Relaxed point defects in CuGa5O8 (F-43m)

Each is one defect in a periodic cell, named by the atoms that it adds and removes. Nearby atoms may have rearranged, and its site needn't be the most stable one. Unless it was free, the lattice is the bulk crystal's, which may come from another functional.

One interstitial Cl atom (ClCu8Ga40O64, net moment 1.1 μB), relaxed in r2SCAN with the lattice free:
113
Lattice="8.304 8.3127 0.0568 0.0485 -8.3042 8.3613 16.6047 16.5149 -16.7198" pbc="T T T"
Cu 16.201 16.109 -16.295
Ga 18.717 18.605 -14.553
Ga 22.907 22.792 -14.611
Ga 21.875 19.597 -13.555
Ga 17.691 15.401 -13.531
O 19.84 19.717 -13.469
O 21.802 21.683 -13.481
O 15.67 15.554 -13.43
O 17.616 17.468 -13.435
Cu 16.546 12.327 -12.487
Cu 20.726 16.455 -12.49
O 13.335 11.508 -11.585
O 17.632 15.561 -11.499
Ga 17.741 17.604 -11.409
O 15.488 13.636 -11.317
O 19.677 17.706 -11.327
O 15.893 11.17 -11.138
Ga 18.788 14.449 -10.439
Ga 14.441 10.652 -10.233
Ga 17.379 11.458 -9.948
O 11.341 11.277 -9.512
O 17.813 17.698 -9.453
Ga 11.47 9.324 -9.445
O 17.615 13.328 -9.395
Ga 21.912 15.448 -9.438
O 13.516 9.251 -9.329
Ga 15.505 13.519 -9.257
O 19.886 15.566 -9.331
O 15.592 11.587 -8.91
Cu 8.359 8.285 -8.308
Cu 12.55 12.291 -8.292
O 11.575 9.202 -7.429
O 21.799 15.572 -7.371
Ga 17.796 13.35 -7.267
O 15.703 13.443 -7.253
O 17.846 15.319 -7.255
Ga 19.778 15.429 -7.296
Ga 13.574 9.308 -7.223
O 19.738 13.484 -7.202
O 15.499 9.361 -7.05
O 13.662 11.242 -7.082
Ga 15.673 11.346 -7.07
O 17.635 11.416 -7.15
Ga 10.495 10.334 -6.329
Ga 14.542 14.471 -6.203
Ga 9.416 7.113 -5.357
O 11.388 7.075 -5.415
O 9.418 9.16 -5.318
O 17.868 13.509 -5.308
O 7.401 7.202 -5.243
O 13.624 9.355 -5.247
O 15.499 11.234 -5.163
Ga 13.56 11.318 -5.178
O 11.579 11.421 -5.163
Ga 19.807 13.451 -5.242
O 5.141 5.065 -5.12
Ga 15.571 9.278 -5.129
Cu 8.406 4.165 -4.157
Cu 12.428 8.153 -4.148
Ga 9.47 9.28 -3.381
O 9.411 7.193 -3.262
O 11.56 5.095 -3.216
Ga 11.448 3.057 -3.12
Ga 5.237 5.215 -3.091
Ga 13.588 5.202 -3.095
Ga 7.338 7.15 -3.129
O 15.71 9.211 -3.1
O 13.477 11.412 -3.108
O 7.187 5.223 -3.001
Ga 15.607 7.215 -2.984
Ga 11.547 11.287 -3.015
O 17.819 11.253 -2.959
O 13.648 7.148 -2.939
O 11.353 9.306 -2.886
Ga 10.457 6.165 -2.089
Ga 6.298 2.01 -2.046
Ga 9.455 3.038 -1.059
O 5.3 5.251 -1.134
O 13.619 5.257 -1.112
O 7.184 7.068 -1.131
Ga 3.176 1.055 -1.016
Ga 7.252 5.147 -1.047
O 15.493 7.138 -1.03
Ga 13.534 7.193 -0.993
O 5.156 0.937 -0.936
O 7.396 3.118 -0.948
O 9.333 5.075 -0.945
O 11.504 7.288 -0.877
Cu 4.08 3.976 -0.078
O 5.136 -1.025 1.01
O 3.2 0.926 1.017
O 9.347 3.122 0.988
O 7.378 5.059 1.006
Ga 7.261 3.021 1.086
Ga 9.408 5.13 1.146
Ga 5.229 1.023 1.152
O 7.178 1.073 1.177
O 5.31 2.975 1.188
O 11.345 5.214 1.242
Ga 11.42 7.164 1.166
O 9.47 7.068 1.297
O 7.219 2.962 2.997
O 3.024 -1.237 3.065
Ga 7.27 0.973 3.127
O 5.323 1.121 3.086
Ga 11.428 5.124 3.192
O 9.421 5.207 3.155
O 7.621 0.665 4.944
O 9.789 2.909 5.04
O 3.27 -3.22 5.172
O 5.401 -1.161 5.346
O 2.883 -5.368 7.18
Cl 0.849 -7.346 7.4
